Relaxed structures: Fd-3m Fe3O4(100) on Im-3m V(100)

1 cell of Fe3O4(100) on 4 of V(100), with [01-1] along [001]; the film is strained by +1.1% and +1.1% in the plane and −1.3% along its normal. The learned potential PET-MAD placed the film on the substrate, for up to three pairs of terminations. DFT then relaxed up to 6 Å on each side of the interface, with the rest of the substrate held and the rest of the film rigid, and the same atoms of each slab alone.

The interface (18 Fe, 24 O and 32 V atoms), relaxed in r2SCAN+rVV10:
74
Lattice="5.9578 0 0 0 5.9578 0 0 0 35.84" pbc="T T F"
V 1.486 1.482 6.656
V 4.465 1.482 6.656
V 1.486 4.461 6.656
V 4.465 4.461 6.656
V 2.978 2.973 7.992
V 5.957 2.973 7.992
V 2.978 5.952 7.992
V 5.957 5.952 7.992
V 1.489 1.487 9.49
V 4.467 1.487 9.49
V 1.489 4.466 9.49
V 4.467 4.466 9.49
V 0 2.977 11.016
V 2.979 2.977 11.016
V 0 5.956 11.016
V 2.979 5.956 11.016
V 1.496 1.489 12.482
V 4.475 1.488 12.466
V 1.497 4.467 12.479
V 4.472 4.466 12.473
V 0.025 2.985 13.994
V 2.994 2.984 14.003
V 2.994 5.949 13.995
V 0.022 5.955 14.003
V 4.502 1.49 15.446
V 1.522 1.49 15.491
V 1.524 4.471 15.504
V 4.497 4.469 15.467
V 0.01 0.01 16.949
V 0.011 2.977 16.931
V 3.051 2.998 16.943
V 3.047 5.942 16.937
Fe 1.692 1.485 18.441
Fe 1.445 4.465 18.573
Fe 4.522 4.47 18.589
O 0.028 0.043 18.832
O 0.024 2.976 18.841
O 2.937 3.02 18.843
O 2.938 5.894 18.847
Fe 5.78 1.504 20.132
O 1.434 4.471 20.825
O 4.423 4.47 20.799
O 1.516 1.49 20.92
Fe 2.916 3.142 20.876
Fe 2.917 5.797 20.872
O 4.177 1.49 21.007
Fe 5.9 4.471 21.937
O 2.879 0.011 22.886
Fe 1.461 1.491 22.932
O 2.877 2.971 22.888
O 5.866 0.081 23.006
Fe 4.294 1.492 22.972
O 5.867 2.902 23.005
Fe 2.889 4.47 23.983
Fe 5.868 0.002 25.012
O 1.343 1.491 24.973
O 4.435 1.491 24.973
Fe 5.868 2.981 25.012
O 1.343 4.47 25.05
O 4.435 4.47 25.05
Fe 2.889 1.491 26.04
O 5.868 3.037 27.029
O 5.868 5.903 27.029
O 2.889 3.037 27.107
Fe 1.399 4.47 27.068
Fe 4.378 4.47 27.068
O 2.889 5.903 27.107
Fe 5.868 1.491 28.096
Fe 2.889 0.002 29.124
Fe 2.889 2.981 29.124
O 1.456 4.47 29.085
O 4.322 4.47 29.085
O 1.456 1.491 29.163
O 4.322 1.491 29.163

The strained slab of Fd-3m Fe3O4(100) alone (18 Fe and 24 O atoms), relaxed in r2SCAN+rVV10:
42
Lattice="5.9578 0 0 0 5.9578 0 0 0 25.6" pbc="T T F"
Fe 3.385 1.49 7.939
O 0.19 3.08 7.992
O 0.191 5.858 7.993
O 3.155 3.246 8.105
O 3.155 5.692 8.1
Fe 1.526 4.468 8.293
Fe 4.792 4.469 8.257
Fe 0.195 1.49 8.956
O 4.553 1.49 10.017
O 1.714 1.49 10.161
O 1.628 4.468 10.246
O 4.509 4.47 10.233
Fe 3.118 2.986 10.267
Fe 3.114 5.95 10.264
Fe 0.092 4.47 11.314
Fe 4.425 1.492 12.129
O 0.012 0.091 12.31
O 3.007 0.061 12.265
Fe 1.524 1.491 12.252
O 0.011 2.89 12.31
O 3.005 2.923 12.265
Fe 2.972 4.471 13.295
Fe 5.951 0.003 14.323
O 1.427 1.492 14.284
O 4.518 1.492 14.284
Fe 5.951 2.982 14.323
O 1.427 4.471 14.362
O 4.518 4.471 14.362
Fe 2.972 1.492 15.351
O 5.951 3.038 16.34
O 5.951 5.904 16.34
O 2.972 3.038 16.418
Fe 1.483 4.471 16.379
Fe 4.462 4.471 16.379
O 2.972 5.904 16.418
Fe 5.951 1.492 17.407
Fe 2.972 0.003 18.436
Fe 2.972 2.982 18.436
O 1.539 4.471 18.397
O 4.406 4.471 18.397
O 1.539 1.492 18.474
O 4.406 1.492 18.474

The strained slab of Fd-3m Fe3O4(100) alone (18 Fe and 24 O atoms), relaxed in r2SCAN+rVV10:
42
Lattice="5.9578 0 0 0 5.9578 0 0 0 25.6" pbc="T T F"
O 2.977 0.177 7.198
O 2.977 2.843 7.197
O 5.956 0.241 7.265
Fe 1.522 1.51 7.289
Fe 4.432 1.51 7.289
O 5.956 2.779 7.263
Fe 2.977 4.488 8.056
Fe 5.957 3.033 9.151
Fe 5.957 5.943 9.152
O 1.423 1.509 9.286
O 4.532 1.509 9.286
O 1.446 4.488 9.261
O 4.508 4.488 9.261
Fe 2.977 1.51 10.303
O 5.956 3.064 11.234
O 5.956 5.912 11.235
O 2.976 3.072 11.349
Fe 1.476 4.488 11.259
Fe 4.478 4.488 11.257
O 2.976 5.905 11.349
Fe 5.956 1.51 12.305
Fe 2.977 0.02 13.334
Fe 2.977 2.999 13.334
O 1.544 4.488 13.295
O 4.41 4.488 13.295
O 1.544 1.51 13.372
O 4.41 1.51 13.372
Fe 5.956 4.488 14.362
O 2.977 0.076 15.351
O 5.956 0.076 15.429
Fe 1.487 1.51 15.39
Fe 4.466 1.51 15.39
O 2.977 2.943 15.351
O 5.956 2.943 15.429
Fe 2.977 4.488 16.418
Fe 5.956 0.02 17.446
O 1.431 1.51 17.407
O 4.523 1.51 17.407
Fe 5.956 2.999 17.446
O 1.431 4.488 17.485
O 4.523 4.488 17.485
Fe 2.977 1.51 18.474
